Relaxed structures: SnO on ZrNI

In the stack, the two sheets are strained by up to about 3% to share a cell.

The stack (I24N24O20Sn20Zr24), relaxed in r2SCAN+rVV10:
112
Lattice="7.4861 0 0 0 19.0828 0 0 0 27.3098" pbc="T T F"
I 1.872 1.061 6.99
I 5.615 1.061 6.99
I 0.001 4.241 6.989
I 3.744 4.241 6.989
I 1.872 7.421 6.99
I 5.615 7.421 6.99
I 0 10.602 6.99
I 3.744 10.602 6.99
I 1.872 13.782 6.989
I 5.615 13.782 6.989
I 0 16.963 6.989
I 3.743 16.963 6.989
Zr 0 0 9.199
Zr 3.744 0 9.199
Zr 1.872 3.18 9.198
Zr 5.615 3.18 9.198
Zr 0 6.363 9.197
Zr 3.744 6.363 9.197
Zr 1.872 9.542 9.198
Zr 5.615 9.542 9.198
Zr 0.001 12.722 9.197
Zr 3.744 12.722 9.197
Zr 1.872 15.903 9.196
Zr 5.615 15.903 9.196
N 0 2.132 9.607
N 3.743 2.132 9.607
N 1.872 5.311 9.607
N 5.615 5.311 9.607
N 0 8.492 9.607
N 3.743 8.492 9.607
N 1.872 11.671 9.607
N 5.615 11.671 9.607
N 0 14.852 9.604
N 3.743 14.852 9.604
N 1.872 18.034 9.607
N 5.615 18.034 9.607
N 1.872 3.169 11.35
N 5.615 3.169 11.35
N 1.872 9.528 11.35
N 5.615 9.528 11.35
N 0.001 12.712 11.347
N 3.744 12.712 11.347
N 1.871 15.891 11.346
N 5.614 15.891 11.346
N 0.001 19.074 11.349
N 3.744 19.074 11.349
N 0.001 6.351 11.35
N 3.744 6.351 11.35
Zr 0 2.12 11.759
Zr 3.743 2.12 11.759
Zr 1.872 5.3 11.757
Zr 5.615 5.3 11.757
Zr 0 8.48 11.759
Zr 3.743 8.48 11.759
Zr 1.872 11.662 11.756
Zr 5.615 11.662 11.756
Zr 0 14.842 11.755
Zr 3.743 14.842 11.755
Zr 1.872 18.02 11.757
Zr 5.615 18.02 11.757
I 1.874 1.058 13.977
I 5.617 1.058 13.977
I 3.742 4.239 13.97
I 7.485 4.239 13.97
I 1.873 7.423 13.981
I 5.616 7.423 13.981
I 3.741 10.607 13.96
I 7.484 10.607 13.96
I 1.875 13.785 13.969
I 5.618 13.785 13.969
I 3.74 16.959 13.953
I 7.483 16.959 13.953
Sn 0.308 2.081 17.948
Sn 4.051 2.081 17.948
Sn 0.309 5.898 17.949
Sn 4.052 5.898 17.949
Sn 0.311 9.707 17.955
Sn 4.054 9.707 17.955
Sn 0.306 13.528 17.95
Sn 4.049 13.528 17.95
Sn 0.312 17.349 17.959
Sn 4.055 17.349 17.959
O 0.31 0.173 19.111
O 4.053 0.173 19.111
O 2.18 2.078 19.143
O 5.923 2.078 19.143
O 0.309 3.988 19.106
O 4.052 3.988 19.106
O 2.181 5.895 19.144
O 5.924 5.895 19.144
O 0.31 7.803 19.111
O 4.053 7.803 19.111
O 2.182 9.711 19.149
O 5.925 9.711 19.149
O 0.31 11.62 19.107
O 4.053 11.62 19.107
O 2.179 13.528 19.144
O 5.923 13.528 19.144
O 0.31 15.436 19.108
O 4.053 15.436 19.108
O 2.182 17.344 19.151
O 5.925 17.344 19.151
Sn 2.18 0.171 20.303
Sn 5.923 0.171 20.303
Sn 2.18 3.985 20.3
Sn 5.923 3.985 20.3
Sn 2.18 7.799 20.303
Sn 5.923 7.799 20.303
Sn 2.18 11.618 20.301
Sn 5.923 11.618 20.301
Sn 2.18 15.433 20.302
Sn 5.923 15.433 20.302
